Relaxed crystal structures

Ta4NbOs3 (Pmmm), relaxed in r2SCAN:
{"group": "Pmmm", "cell": {"a": 3.191, "b": 4.52, "c": 9.048}, "sites": [["Ta", "1a", 0, 0, 0], ["Ta", "1c", 0, 0, 0.5], ["Ta", "2r", 0, 0.5, 0.2497], ["Nb", "1f", 0.5, 0.5, 0], ["Os", "1h", 0.5, 0.5, 0.5], ["Os", "2s", 0.5, 0, 0.257]]}

Ta4Mo3Ir (Pmmm), relaxed in r2SCAN:
{"group": "Pmmm", "cell": {"a": 3.225, "b": 4.525, "c": 9.03}, "sites": [["Ta", "1a", 0, 0, 0], ["Ta", "1c", 0, 0, 0.5], ["Ta", "2r", 0, 0.5, 0.2483], ["Mo", "1f", 0.5, 0.5, 0], ["Mo", "2s", 0.5, 0, 0.2556], ["Ir", "1h", 0.5, 0.5, 0.5]]}

Ta4NbRe3 (Pmmm), relaxed in r2SCAN:
{"group": "Pmmm", "cell": {"a": 3.202, "b": 4.538, "c": 9.113}, "sites": [["Ta", "1a", 0, 0, 0], ["Ta", "1c", 0, 0, 0.5], ["Ta", "2r", 0, 0.5, 0.2566], ["Nb", "1f", 0.5, 0.5, 0], ["Re", "1h", 0.5, 0.5, 0.5], ["Re", "2s", 0.5, 0, 0.2529]]}

Ta4NbV3 (Pmmm), relaxed in r2SCAN:
{"group": "Pmmm", "cell": {"a": 3.237, "b": 4.534, "c": 9.065}, "sites": [["Ta", "1a", 0, 0, 0], ["Ta", "1c", 0, 0, 0.5], ["Ta", "2r", 0, 0.5, 0.256], ["Nb", "1f", 0.5, 0.5, 0], ["V", "1h", 0.5, 0.5, 0.5], ["V", "2s", 0.5, 0, 0.2562]]}

Ta4Mo3Rh (Pmmm), relaxed in r2SCAN:
{"group": "Pmmm", "cell": {"a": 3.215, "b": 4.531, "c": 9.023}, "sites": [["Ta", "1a", 0, 0, 0], ["Ta", "1c", 0, 0, 0.5], ["Ta", "2r", 0, 0.5, 0.2482], ["Mo", "1f", 0.5, 0.5, 0], ["Mo", "2s", 0.5, 0, 0.256], ["Rh", "1h", 0.5, 0.5, 0.5]]}

Ta4NbMo3 (Pmmm), relaxed in r2SCAN:
{"group": "Pmmm", "cell": {"a": 3.237, "b": 4.571, "c": 9.17}, "sites": [["Ta", "1a", 0, 0, 0], ["Ta", "1c", 0, 0, 0.5], ["Ta", "2r", 0, 0.5, 0.2423], ["Mo", "1f", 0.5, 0.5, 0], ["Mo", "2s", 0.5, 0, 0.2504], ["Nb", "1h", 0.5, 0.5, 0.5]]}

TaNb (Pm-3m), relaxed in r2SCAN:
{"group": "Pm-3m", "cell": {"a": 3.305}, "sites": [["Ta", "1a", 0, 0, 0], ["Nb", "1b", 0.5, 0.5, 0.5]]}

Ta4NbRe3 (Pmmm), relaxed in revTPSS:
{"group": "Pmmm", "cell": {"a": 3.184, "b": 4.513, "c": 9.054}, "sites": [["Ta", "1a", 0, 0, 0], ["Ta", "1c", 0, 0, 0.5], ["Ta", "2r", 0, 0.5, 0.2563], ["Nb", "1f", 0.5, 0.5, 0], ["Re", "1h", 0.5, 0.5, 0.5], ["Re", "2s", 0.5, 0, 0.2528]]}
